Relaxed crystal structures

Li2CaMo2N4 (R-3m), relaxed in r2SCAN:
{"group": "R-3m", "cell": {"a": 2.989, "c": 34.229}, "sites": [["Ca", "3a", 0, 0, 0], ["Li", "6c", 0, 0, 0.145], ["Mo", "6c", 0, 0, 0.4166], ["N", "6c", 0, 0, 0.7135], ["N", "6c", 0, 0, 0.7876]]}
